Relaxed structures from a DFT study of F in place of O at the 180° domain wall on (010) in polar orthorhombic (Pca21) Hf0.5Zr0.5O2

They can include metastable forms and reference structures, such as a clean host or a free molecule. Learned potentials proposed many of the starting structures, and made any amorphous part.

The defect with the wall at one place (FHf28O111Zr28, charge +1), relaxed in r2SCAN+rVV10:
168
Lattice="5.0629 5.2509 0 -5.0629 5.2509 0 0.001 0.0001 35.2089" pbc="T T T"
O -1.248 1.363 0.224
O -3.796 6.501 0.228
O 1.267 6.501 0.228
O -1.248 6.614 0.225
Hf 0.04 2.799 1.169
Zr -2.492 5.068 1.177
Zr 2.571 5.068 1.177
Hf 0.041 8.05 1.169
O -3.144 3.264 2.107
O 1.919 3.264 2.107
O -0.603 4.556 2.135
O -0.603 9.807 2.135
O -0.599 1.929 2.885
O -3.142 5.896 2.911
O 1.921 5.896 2.911
O -0.599 7.18 2.886
Hf 0.051 0.171 3.867
Hf 0.051 5.422 3.867
Zr -2.48 7.702 3.862
Zr 2.583 7.702 3.862
O -1.209 3.864 4.816
O -3.755 4.007 4.813
O 1.308 4.007 4.813
O -1.209 9.115 4.816
O 1.307 1.382 5.239
O -1.209 6.49 5.236
O 3.854 6.49 5.236
O 1.307 6.633 5.239
Hf 0.049 2.8 6.188
Zr -2.482 5.079 6.196
Zr 2.58 5.079 6.196
Hf 0.049 8.051 6.188
O -3.147 3.275 7.142
O 1.916 3.276 7.142
O -0.602 4.56 7.166
O -0.602 9.811 7.166
O -0.613 1.938 7.916
O -3.152 5.897 7.945
O 1.911 5.897 7.945
O -0.613 7.189 7.917
Hf 0.03 0.184 8.886
Hf 0.03 5.435 8.886
Zr -2.503 7.703 8.881
Zr 2.56 7.703 8.881
O 1.254 3.888 9.825
O -1.262 4.002 9.826
O 3.801 4.002 9.826
O 1.254 9.139 9.825
O 1.281 1.38 10.273
O -1.234 6.511 10.277
O 3.829 6.511 10.276
O 1.281 6.631 10.273
Hf -0.014 2.812 11.19
Zr -2.544 5.082 11.197
Zr 2.519 5.082 11.196
Hf -0.014 8.062 11.192
O -1.89 3.281 12.157
O 0.631 4.564 12.187
O -1.89 8.532 12.158
O 0.631 9.815 12.186
O 0.61 1.943 12.931
O 0.609 7.195 12.933
O -1.911 5.905 12.958
O 3.152 5.906 12.957
Hf -0.046 0.185 13.888
Hf -0.047 5.433 13.89
Zr -2.579 7.714 13.88
Zr 2.486 7.715 13.881
O 1.218 3.869 14.87
O -1.298 4.022 14.87
O 3.764 4.024 14.869
O 1.218 9.127 14.871
O -1.311 1.404 15.281
O -3.859 6.493 15.285
O 1.204 6.496 15.28
O -1.312 6.655 15.284
Hf -0.044 2.804 16.221
Zr -2.576 5.096 16.223
Zr 2.486 5.097 16.219
Hf -0.047 8.064 16.206
O -1.884 3.307 17.216
O 3.183 3.311 17.222
O 0.629 4.553 17.231
O 0.639 9.796 17.252
O 0.614 7.186 17.939
O 0.62 1.932 17.959
O -1.908 5.928 17.975
O 3.16 5.923 17.966
Hf -0.064 0.183 18.924
Hf -0.057 5.451 18.901
Zr -2.585 7.724 18.91
Zr 2.447 7.72 18.895
O 1.199 3.889 19.879
O -1.313 4.038 19.9
O 3.745 4.044 19.936
O 1.201 9.124 19.931
O -1.344 1.426 20.291
O 1.182 6.485 20.312
O -1.329 6.668 20.314
O 1.174 1.266 20.355
Hf -0.098 2.862 21.148
Zr -2.592 5.104 21.281
Zr 2.473 5.104 21.279
Hf -0.059 8.051 21.274
O -1.861 3.315 22.265
O 3.181 3.308 22.294
O 0.644 4.489 22.288
O 0.648 9.818 22.312
F 0.608 1.929 22.945
O -1.906 5.946 23.004
O 3.229 5.933 22.983
O 0.638 7.146 22.965
Hf 4.981 5.319 24.035
Hf -0.052 5.393 23.976
Zr -2.497 7.722 24.036
Zr 2.479 7.697 23.969
O 1.201 3.8 24.932
O -1.322 4.022 24.947
O 3.749 4.003 24.976
O 1.191 9.05 24.968
O -3.844 6.443 25.249
O -1.297 1.382 25.335
O 1.216 6.431 25.328
O -1.285 6.64 25.361
Hf -0.053 2.772 26.331
Zr -2.581 5.069 26.348
Zr 2.466 5.078 26.377
Hf -0.025 8.006 26.374
O -1.876 3.276 27.291
O 0.643 4.518 27.318
O -1.869 8.525 27.297
O 0.647 9.774 27.316
O 0.682 1.874 27.981
O -1.844 5.907 28.031
O 3.214 5.912 28.04
O 0.688 7.125 28.018
Hf -0.019 0.15 29.044
Zr -2.554 7.691 29.035
Zr 2.517 7.698 29.048
Hf -0.023 5.396 29.052
O 1.223 3.835 29.977
O -1.293 4.006 29.982
O 3.771 4.006 29.977
O 1.224 9.088 29.979
O -1.273 1.375 30.389
O -3.824 6.47 30.38
O 1.241 6.47 30.391
O -1.276 6.624 30.387
Hf -0.026 2.785 31.377
Zr -2.561 5.067 31.386
Zr 2.506 5.065 31.383
Hf -0.028 8.035 31.373
O -1.891 3.26 32.304
O 0.628 4.548 32.329
O -1.892 8.508 32.303
O 0.627 9.8 32.328
O 0.654 1.916 33.072
O -1.871 5.889 33.102
O 3.192 5.89 33.1
O 0.65 7.17 33.074
Hf 0.002 0.169 34.072
Hf 0.002 5.42 34.072
Zr -2.528 7.692 34.069
Zr 2.534 7.692 34.068
O -1.22 3.871 34.986
O -3.767 3.993 34.987
O 1.296 3.992 34.987
O -1.22 9.123 34.986

The defect with the wall at one place (FHf28O111Zr28, charge +1), relaxed in r2SCAN+rVV10:
168
Lattice="5.0629 5.2509 0 -5.0629 5.2509 0 0.001 0.0001 35.2089" pbc="T T T"
O -1.22 1.38 0.222
O -3.768 6.51 0.226
O 1.295 6.51 0.226
O -1.22 6.631 0.223
Hf 0.075 2.812 1.14
Zr -2.458 5.082 1.147
Zr 2.605 5.081 1.147
Hf 0.075 8.062 1.141
O -3.112 3.281 2.108
O 1.951 3.281 2.107
O -0.57 4.564 2.136
O -0.57 9.815 2.136
O -0.549 1.943 2.881
O -3.091 5.907 2.906
O 1.973 5.905 2.908
O -0.548 7.195 2.882
Hf 0.108 0.186 3.837
Hf 0.109 5.433 3.839
Zr -2.423 7.715 3.831
Zr 2.641 7.714 3.83
O -1.155 3.869 4.82
O -3.702 4.024 4.819
O 1.361 4.023 4.82
O -1.156 9.127 4.821
O -1.141 1.242 5.235
O -1.142 6.496 5.23
O -3.689 6.656 5.231
O 1.375 6.656 5.234
Hf 0.107 2.805 6.171
Zr -2.423 5.097 6.169
Zr 2.638 5.096 6.173
Hf 0.11 8.064 6.157
O -3.121 3.311 7.172
O 1.946 3.308 7.167
O -0.566 4.553 7.181
O -0.576 9.796 7.203
O -0.557 1.933 7.91
O -3.098 5.923 7.916
O 1.971 5.928 7.925
O -0.552 7.186 7.889
Zr -2.384 7.72 8.845
Hf 0.127 0.183 8.874
Hf 0.12 5.451 8.851
Zr 2.648 7.725 8.86
O -1.136 3.89 9.829
O -3.682 4.044 9.887
O 1.376 4.039 9.85
O -1.138 9.124 9.881
O -3.655 6.677 10.241
O -1.111 1.266 10.305
O -1.118 6.485 10.262
O 1.393 6.669 10.264
Hf 0.162 2.862 11.098
Zr -2.409 5.104 11.23
Zr 2.655 5.104 11.232
Hf 0.122 8.052 11.224
O -3.118 3.308 12.245
O 1.925 3.315 12.216
O -0.581 4.488 12.239
O -0.584 9.818 12.263
F -0.543 1.929 12.897
O -3.166 5.933 12.933
O -0.575 7.145 12.916
O 1.97 5.945 12.954
Hf 0.115 5.393 13.927
Zr -2.416 7.696 13.919
Hf -4.918 5.319 13.986
Zr 2.56 7.722 13.986
O -1.137 3.8 14.883
O -3.686 4.003 14.927
O 1.385 4.02 14.897
O -1.128 9.05 14.919
O 3.908 6.443 15.201
O -1.152 6.432 15.279
O -3.702 6.632 15.285
O 1.349 6.639 15.311
Hf 0.116 2.771 16.282
Zr -2.403 5.077 16.328
Zr 2.644 5.068 16.299
Hf 0.088 8.005 16.325
O -3.13 3.272 17.247
O 1.939 3.274 17.241
O -0.58 4.516 17.268
O -0.583 9.773 17.267
O -0.618 1.873 17.933
O -3.15 5.91 17.991
O 1.908 5.905 17.982
O -0.624 7.124 17.969
Hf 0.082 0.149 18.995
Hf 0.085 5.395 19.002
Zr -2.454 7.697 18.998
Zr 2.616 7.69 18.985
O -1.16 3.834 19.928
O -3.709 4.004 19.927
O 1.355 4.004 19.932
O -1.162 9.087 19.929
O -1.179 6.468 20.342
O 3.887 6.469 20.331
O -3.728 6.624 20.339
O 1.338 6.622 20.337
Hf 0.088 2.784 21.327
Zr -2.443 5.063 21.333
Zr 2.624 5.066 21.336
Hf 0.091 8.034 21.324
O -3.109 3.256 22.254
O 1.953 3.258 22.255
O -0.566 4.546 22.279
O -0.564 9.798 22.278
O -0.591 1.914 23.022
O -0.587 7.168 23.024
O -3.129 5.888 23.051
O 1.934 5.887 23.052
Hf 0.06 0.167 24.023
Hf 0.06 5.419 24.022
Zr -2.472 7.69 24.019
Zr 2.59 7.69 24.02
O 1.282 3.869 24.936
O -1.234 3.99 24.937
O 3.829 3.991 24.938
O 1.282 9.121 24.936
O 1.309 1.361 25.383
O -1.206 6.499 25.387
O 3.857 6.5 25.387
O 1.309 6.612 25.384
Hf 0.02 2.797 26.328
Zr -2.51 5.066 26.336
Zr 2.553 5.066 26.336
Hf 0.02 8.048 26.328
O -1.858 3.262 27.266
O 0.663 4.555 27.294
O -1.858 8.513 27.266
O 0.663 9.806 27.294
O 0.66 1.927 28.044
O 0.66 7.178 28.044
O -1.86 5.894 28.07
O 3.203 5.894 28.07
Hf 0.01 0.17 29.026
Hf 0.01 5.421 29.026
Zr -2.522 7.7 29.021
Zr 2.541 7.7 29.021
O 1.269 3.862 29.975
O -1.248 4.006 29.972
O 3.815 4.006 29.972
O 1.269 9.114 29.975
O -1.246 1.381 30.398
O -3.793 6.488 30.395
O 1.27 6.488 30.395
O -1.246 6.632 30.398
Hf 0.012 2.799 31.347
Hf 0.012 8.05 31.347
Zr -2.52 5.078 31.355
Zr 2.543 5.078 31.355
O -1.855 3.274 32.3
O 0.663 4.559 32.325
O -1.855 8.525 32.3
O 0.663 9.81 32.325
O 0.674 1.938 33.075
O -1.849 5.896 33.104
O 3.214 5.896 33.104
O 0.674 7.189 33.075
Hf 0.032 0.183 34.045
Hf 0.032 5.435 34.045
Zr -2.498 7.702 34.04
Zr 2.565 7.703 34.04
O -1.192 3.887 34.983
O -3.739 4.002 34.985
O 1.324 4.002 34.984
O -1.192 9.138 34.984

The defect with the wall at one place (FHf28O111Zr28, charge +1), relaxed in r2SCAN+rVV10:
168
Lattice="5.0629 5.2509 0 -5.0629 5.2509 0 0.001 0.0001 35.2089" pbc="T T T"
O -1.261 1.372 0.225
O -3.808 6.506 0.228
O 1.255 6.506 0.228
O -1.26 6.623 0.225
Hf 0.03 2.805 1.157
Zr -2.503 5.075 1.163
Zr 2.56 5.075 1.163
Hf 0.03 8.056 1.157
O 1.906 3.272 2.108
O -0.615 4.561 2.136
O 1.906 8.523 2.108
O -0.615 9.812 2.136
O -0.606 1.938 2.886
O -3.148 5.9 2.912
O 1.914 5.9 2.912
O -0.606 7.189 2.886
Zr -2.488 7.707 3.848
Zr 2.575 7.707 3.848
Hf 0.044 0.178 3.855
Hf 0.044 5.429 3.854
O -1.221 3.871 4.817
O -3.766 4.012 4.814
O 1.297 4.012 4.814
O -1.22 9.122 4.817
O 1.302 1.389 5.24
O -1.214 6.495 5.237
O 3.849 6.495 5.237
O 1.302 6.64 5.24
Hf 0.04 2.805 6.175
Zr -2.491 5.086 6.182
Zr 2.571 5.086 6.183
Hf 0.04 8.055 6.177
O -3.159 3.284 7.143
O 1.905 3.284 7.142
O -0.613 4.563 7.168
O -0.613 9.814 7.167
O -0.618 1.947 7.916
O -3.158 5.902 7.946
O 1.907 5.901 7.947
O -0.618 7.197 7.918
Hf 0.023 0.193 8.873
Hf 0.024 5.44 8.875
Zr -2.511 7.707 8.868
Zr 2.555 7.71 8.869
O 1.249 3.892 9.824
O -1.266 4.006 9.828
O 3.796 4.007 9.826
O 1.249 9.15 9.825
O 1.276 1.387 10.278
O -1.239 6.515 10.278
O 3.824 6.515 10.276
O 1.276 6.643 10.273
Hf -0.021 2.815 11.185
Zr -2.551 5.088 11.186
Zr 2.511 5.089 11.182
Hf -0.024 8.075 11.171
O -1.898 3.287 12.159
O 3.168 3.291 12.164
O 0.616 4.574 12.175
O 0.625 9.817 12.196
O 0.598 1.95 12.946
O 0.593 7.206 12.927
O -1.929 5.913 12.96
O 3.139 5.907 12.952
Hf -0.061 0.187 13.889
Hf -0.054 5.456 13.866
Zr -2.581 7.72 13.876
Zr 2.451 7.715 13.86
O 1.204 3.897 14.836
O -1.308 4.032 14.856
O 3.75 4.036 14.893
O 1.207 9.132 14.888
O 1.182 1.272 15.322
O -1.337 1.42 15.26
O 1.189 6.491 15.28
O -1.322 6.663 15.282
Hf -0.092 2.865 16.108
Zr -2.586 5.104 16.241
Zr 2.479 5.102 16.24
Hf -0.053 8.053 16.234
O -1.86 3.314 17.224
O 0.644 4.49 17.247
O 3.182 3.307 17.253
O 0.648 9.82 17.271
F 0.605 1.93 17.909
O 3.227 5.932 17.947
O 0.636 7.148 17.929
O -1.907 5.944 17.967
Hf -0.051 5.394 18.937
Zr 2.481 7.697 18.93
Hf 4.983 5.32 18.996
Zr -2.496 7.722 18.996
O 1.202 3.8 19.892
O -1.32 4.021 19.907
O 3.751 4.003 19.937
O 1.193 9.051 19.928
O -3.844 6.444 20.21
O -1.296 1.382 20.296
O 1.217 6.432 20.289
O -1.284 6.639 20.322
Hf -0.052 2.772 21.291
Zr -2.58 5.069 21.309
Zr 2.467 5.078 21.337
Hf -0.023 8.005 21.335
O -1.873 3.277 22.253
O 0.646 4.515 22.28
O -1.866 8.526 22.259
O 0.65 9.772 22.279
O 0.682 1.872 22.94
O -1.844 5.907 22.99
O 3.214 5.912 22.999
O 0.688 7.123 22.977
Hf -0.023 0.148 24.004
Hf -0.026 5.394 24.011
Zr -2.557 7.692 23.994
Zr 2.514 7.699 24.007
O 1.219 3.829 24.944
O -1.297 4.01 24.949
O 3.767 4.01 24.945
O 1.22 9.083 24.946
O -1.275 1.381 25.346
O -3.827 6.463 25.337
O 1.239 6.462 25.348
O -1.279 6.63 25.343
Hf -0.026 2.78 26.341
Zr 2.505 5.068 26.348
Hf -0.028 8.03 26.338
Zr -2.562 5.071 26.35
O -1.867 3.275 27.289
O 0.654 4.529 27.315
O -1.868 8.524 27.288
O 0.652 9.78 27.314
O 0.67 1.894 28.014
O -1.853 5.909 28.043
O 3.21 5.909 28.041
O 0.665 7.148 28.017
Hf -0.019 0.158 29.036
Hf -0.018 5.409 29.035
Zr -2.55 7.699 29.031
Zr 2.511 7.699 29.03
O 1.23 3.847 29.98
O -1.287 4.009 29.977
O 3.776 4.009 29.977
O 1.23 9.098 29.98
O -1.278 1.379 30.39
O -3.825 6.478 30.389
O 1.238 6.478 30.39
O -1.278 6.63 30.392
Hf -0.027 2.792 31.362
Zr -2.558 5.073 31.37
Zr 2.505 5.073 31.371
Hf -0.027 8.043 31.362
O -1.893 3.267 32.303
O 0.626 4.554 32.328
O -1.893 8.518 32.304
O 0.626 9.805 32.328
O 0.641 1.927 33.074
O -1.882 5.894 33.103
O 3.181 5.894 33.103
O 0.641 7.178 33.075
Hf -0.007 0.177 34.059
Hf -0.007 5.428 34.059
Zr -2.538 7.699 34.055
Zr 2.525 7.699 34.055
O -1.232 3.88 34.986
O -3.779 3.997 34.988
O 1.284 3.997 34.988
O -1.233 9.131 34.986

The defect with the wall at one place (FHf28O111Zr28, charge +1), relaxed in r2SCAN+rVV10:
168
Lattice="5.0629 5.2509 0 -5.0629 5.2509 0 0.001 0.0001 35.2089" pbc="T T T"
O -1.264 1.373 0.224
O -3.812 6.508 0.228
O 1.251 6.508 0.228
O -1.264 6.624 0.224
Hf 0.025 2.807 1.157
Zr -2.508 5.077 1.164
Zr 2.555 5.077 1.164
Hf 0.025 8.058 1.157
O 1.899 3.276 2.11
O -0.622 4.562 2.138
O 1.899 8.527 2.11
O -0.622 9.813 2.138
O -0.613 1.939 2.885
O -3.155 5.903 2.911
O 1.908 5.903 2.91
O -0.613 7.19 2.885
Zr -2.492 7.711 3.848
Zr 2.571 7.711 3.848
Hf 0.039 0.18 3.854
Hf 0.039 5.431 3.854
O -1.225 3.87 4.823
O -3.771 4.02 4.821
O 1.291 4.02 4.821
O -1.225 9.121 4.823
O 1.297 1.399 5.236
O -1.219 6.491 5.234
O 3.844 6.491 5.234
O 1.296 6.65 5.236
Hf 0.031 2.804 6.179
Zr -2.5 5.093 6.186
Zr 2.562 5.093 6.187
Hf 0.031 8.055 6.18
O 1.87 3.303 7.165
O -0.65 4.548 7.193
O 1.869 8.554 7.167
O -0.649 9.8 7.192
O -0.643 1.932 7.901
O -3.185 5.924 7.927
O 1.878 5.923 7.927
O -0.645 7.182 7.9
Hf 0.031 0.186 8.876
Hf 0.03 5.435 8.877
Zr -2.502 7.719 8.87
Zr 2.564 7.721 8.87
O -1.236 3.875 9.862
O -3.78 4.031 9.857
O 1.282 4.027 9.855
O -1.234 9.127 9.858
O 1.297 1.403 10.275
O -1.22 6.5 10.27
O 3.844 6.499 10.272
O 1.296 6.658 10.269
Hf 0.03 2.811 11.209
Zr -2.502 5.1 11.213
Zr 2.561 5.094 11.204
Hf 0.029 8.067 11.198
O -3.178 3.303 12.184
O 1.897 3.292 12.181
O -0.627 4.571 12.205
O -0.632 9.821 12.217
O -0.625 1.956 12.962
O -3.165 5.909 12.999
O 1.884 5.919 12.966
O -0.628 7.215 12.952
Hf 0.018 0.188 13.911
Hf 0.015 5.466 13.891
Zr -2.512 7.718 13.901
Zr 2.526 7.704 13.89
O 1.237 3.916 14.831
O -1.276 4.012 14.85
O 3.787 4.008 14.889
O 1.242 9.149 14.882
O 1.268 1.415 15.347
O -1.244 6.516 15.314
O 3.811 6.518 15.301
O 1.27 6.634 15.311
Hf -0.064 2.872 16.11
Zr -2.556 5.093 16.244
Zr 2.514 5.087 16.243
Hf -0.023 8.058 16.237
O -1.869 3.287 17.205
O 0.636 4.503 17.232
O -1.888 8.534 17.235
O 0.636 9.838 17.252
F 0.583 1.94 17.932
O -1.921 5.923 17.992
O 3.202 5.907 17.978
O 0.615 7.163 17.958
Hf -0.042 5.394 18.943
Zr 2.487 7.689 18.936
Hf 4.991 5.319 19
Zr -2.486 7.713 18.998
O 1.214 3.803 19.888
O -1.309 4.009 19.903
O 3.763 3.992 19.934
O 1.203 9.056 19.925
O -3.834 6.446 20.217
O -1.285 1.373 20.303
O 1.227 6.435 20.299
O -1.275 6.63 20.33
Hf -0.041 2.77 21.291
Zr -2.57 5.065 21.309
Zr 2.478 5.073 21.337
Hf -0.014 8.004 21.335
O -1.868 3.273 22.251
O 0.651 4.516 22.278
O -1.861 8.522 22.258
O 0.655 9.772 22.277
O 0.684 1.872 22.944
O -1.843 5.903 22.994
O 3.215 5.908 23.002
O 0.688 7.125 22.982
Hf -0.018 0.147 24.005
Hf -0.021 5.393 24.012
Zr -2.553 7.69 23.996
Zr 2.518 7.698 24.008
O 1.223 3.829 24.944
O -1.293 4.008 24.949
O 3.771 4.008 24.945
O 1.224 9.083 24.946
O -1.271 1.379 25.346
O -3.823 6.462 25.339
O 1.243 6.462 25.349
O -1.274 6.628 25.344
Hf -0.023 2.78 26.341
Zr 2.508 5.067 26.348
Hf -0.025 8.03 26.338
Zr -2.559 5.069 26.351
O -1.865 3.274 27.289
O 0.656 4.529 27.315
O -1.866 8.523 27.288
O 0.654 9.78 27.314
O 0.67 1.894 28.015
O -1.853 5.908 28.044
O 3.21 5.909 28.042
O 0.666 7.148 28.018
Hf -0.019 0.158 29.036
Hf -0.018 5.409 29.036
Zr -2.55 7.699 29.032
Zr 2.511 7.699 29.031
O 1.23 3.847 29.98
O -1.287 4.009 29.977
O 3.776 4.009 29.977
O 1.23 9.099 29.98
O -1.278 1.379 30.391
O -3.825 6.479 30.39
O 1.238 6.479 30.39
O -1.278 6.63 30.392
Hf -0.028 2.793 31.361
Zr -2.559 5.073 31.371
Zr 2.504 5.073 31.371
Hf -0.028 8.044 31.362
O -1.895 3.267 32.303
O 0.623 4.555 32.328
O -1.895 8.518 32.303
O 0.623 9.806 32.328
O 0.638 1.928 33.075
O -1.886 5.895 33.103
O 3.177 5.895 33.103
O 0.638 7.179 33.075
Hf -0.011 0.178 34.059
Hf -0.011 5.429 34.059
Zr -2.541 7.7 34.055
Zr 2.522 7.7 34.055
O -1.237 3.882 34.986
O -3.783 3.999 34.988
O 1.28 3.999 34.988
O -1.237 9.133 34.986

The defect with the wall at one place (FHf28O111Zr28, charge +1), relaxed in r2SCAN+rVV10:
168
Lattice="5.0629 5.2509 0 -5.0629 5.2509 0 0.001 0.0001 35.2089" pbc="T T T"
O -1.211 1.37 0.22
O -3.759 6.505 0.224
O 1.304 6.505 0.224
O -1.211 6.621 0.22
Hf 0.08 2.804 1.153
Zr -2.453 5.074 1.16
Zr 2.61 5.074 1.16
Hf 0.08 8.055 1.153
O -3.108 3.273 2.107
O 1.955 3.273 2.107
O -0.566 4.558 2.136
O -0.567 9.809 2.136
O -0.554 1.935 2.881
O -3.096 5.901 2.906
O 1.967 5.901 2.906
O -0.553 7.186 2.881
Zr -2.429 7.708 3.845
Zr 2.633 7.708 3.845
Hf 0.102 0.176 3.851
Hf 0.102 5.427 3.851
O -1.16 3.865 4.821
O -3.706 4.018 4.819
O 1.356 4.018 4.819
O -1.161 9.116 4.821
O -1.154 1.236 5.231
O -1.154 6.487 5.231
O -3.701 6.648 5.233
O 1.362 6.647 5.233
Hf 0.097 2.801 6.176
Zr -2.434 5.09 6.185
Zr 2.629 5.089 6.185
Hf 0.097 8.051 6.178
O -3.128 3.301 7.167
O 1.934 3.3 7.167
O -0.585 4.543 7.194
O -0.584 9.794 7.193
O -0.575 1.925 7.896
O -3.115 5.921 7.923
O 1.949 5.92 7.925
O -0.573 7.176 7.897
Hf 0.106 0.181 8.874
Hf 0.107 5.428 8.875
Zr -2.425 7.719 8.868
Zr 2.64 7.717 8.867
O -1.157 3.863 9.863
O -3.703 4.03 9.863
O 1.36 4.029 9.863
O -1.157 9.12 9.864
O -1.14 1.237 10.269
O -1.141 6.492 10.265
O -3.689 6.659 10.265
O 1.375 6.66 10.268
Hf 0.105 2.803 11.211
Zr -2.424 5.098 11.21
Zr 2.637 5.097 11.213
Hf 0.109 8.063 11.197
O -3.122 3.31 12.211
O 1.945 3.306 12.205
O -0.568 4.555 12.219
O -0.578 9.797 12.24
O -0.564 1.934 12.95
O -0.559 7.188 12.931
O -3.105 5.922 12.957
O 1.963 5.927 12.966
Hf 0.115 0.184 13.913
Hf 0.109 5.453 13.892
Zr -2.396 7.719 13.885
Zr 2.635 7.723 13.901
O -1.15 3.896 14.86
O -3.696 4.036 14.917
O 1.364 4.033 14.879
O -1.152 9.129 14.915
O -1.126 1.274 15.345
O -1.133 6.494 15.307
O -3.671 6.667 15.284
O 1.377 6.658 15.309
Hf 0.151 2.866 16.131
Zr -2.421 5.099 16.262
Zr 2.643 5.101 16.267
Hf 0.111 8.056 16.26
O -3.092 3.284 17.249
O 1.947 3.295 17.221
O -0.558 4.514 17.245
O -0.561 9.843 17.272
F -0.533 1.954 17.957
O -3.156 5.908 17.996
O 1.971 5.916 18.02
O -0.569 7.176 17.981
Hf -4.967 5.331 19.027
Hf 0.063 5.408 18.966
Zr -2.467 7.686 18.956
Zr 2.517 7.712 19.017
O 1.271 3.857 19.886
O -1.252 3.975 19.874
O 3.821 3.97 19.92
O 1.253 9.105 19.918
O -1.204 1.249 20.251
O -1.21 6.48 20.336
O -3.758 6.6 20.332
O 1.293 6.609 20.361
Hf 0.019 2.785 21.294
Zr -2.5 5.066 21.323
Zr 2.543 5.059 21.296
Hf -0.014 8.019 21.338
O -1.863 3.245 22.211
O 0.659 4.544 22.248
O -1.877 8.5 22.235
O 0.658 9.793 22.253
O 0.666 1.908 22.992
O -1.848 5.888 23.024
O 3.217 5.897 22.995
O 0.658 7.158 23.017
Hf 0.007 0.154 23.999
Hf 0.012 5.398 24.011
Zr -2.529 7.691 24.009
Zr 2.541 7.692 23.998
O 1.256 3.84 24.94
O -1.261 3.998 24.933
O 3.802 4.002 24.933
O 1.259 9.092 24.936
O -1.243 1.374 25.341
O -3.791 6.467 25.346
O 1.279 6.466 25.349
O -1.241 6.621 25.352
Hf 0.008 2.778 26.334
Zr -2.522 5.066 26.343
Zr 2.544 5.067 26.345
Hf 0.012 8.031 26.331
O -1.834 3.271 27.279
O 0.687 4.529 27.307
O -1.832 8.521 27.279
O 0.687 9.781 27.307
O 0.701 1.898 28.013
O -1.822 5.904 28.042
O 3.246 5.907 28.039
O 0.701 7.149 28.012
Hf 0.022 0.158 29.031
Hf 0.021 5.409 29.03
Zr -2.511 7.697 29.026
Zr 2.551 7.698 29.027
O 1.272 3.847 29.974
O -1.245 4.006 29.971
O 3.818 4.007 29.971
O 1.272 9.098 29.975
O -1.236 1.378 30.386
O -3.783 6.477 30.385
O 1.28 6.477 30.383
O -1.236 6.629 30.387
Hf 0.017 2.791 31.357
Zr -2.514 5.072 31.366
Zr 2.548 5.071 31.366
Hf 0.016 8.042 31.357
O -1.847 3.266 32.299
O 0.671 4.552 32.324
O -1.847 8.517 32.299
O 0.671 9.803 32.324
O 0.688 1.926 33.069
O -1.835 5.893 33.098
O 3.228 5.893 33.098
O 0.688 7.176 33.069
Hf 0.041 0.176 34.055
Hf 0.041 5.427 34.055
Zr -2.49 7.697 34.051
Zr 2.573 7.697 34.051
O -1.183 3.879 34.982
O -3.73 3.996 34.984
O 1.333 3.996 34.984
O -1.183 9.13 34.983
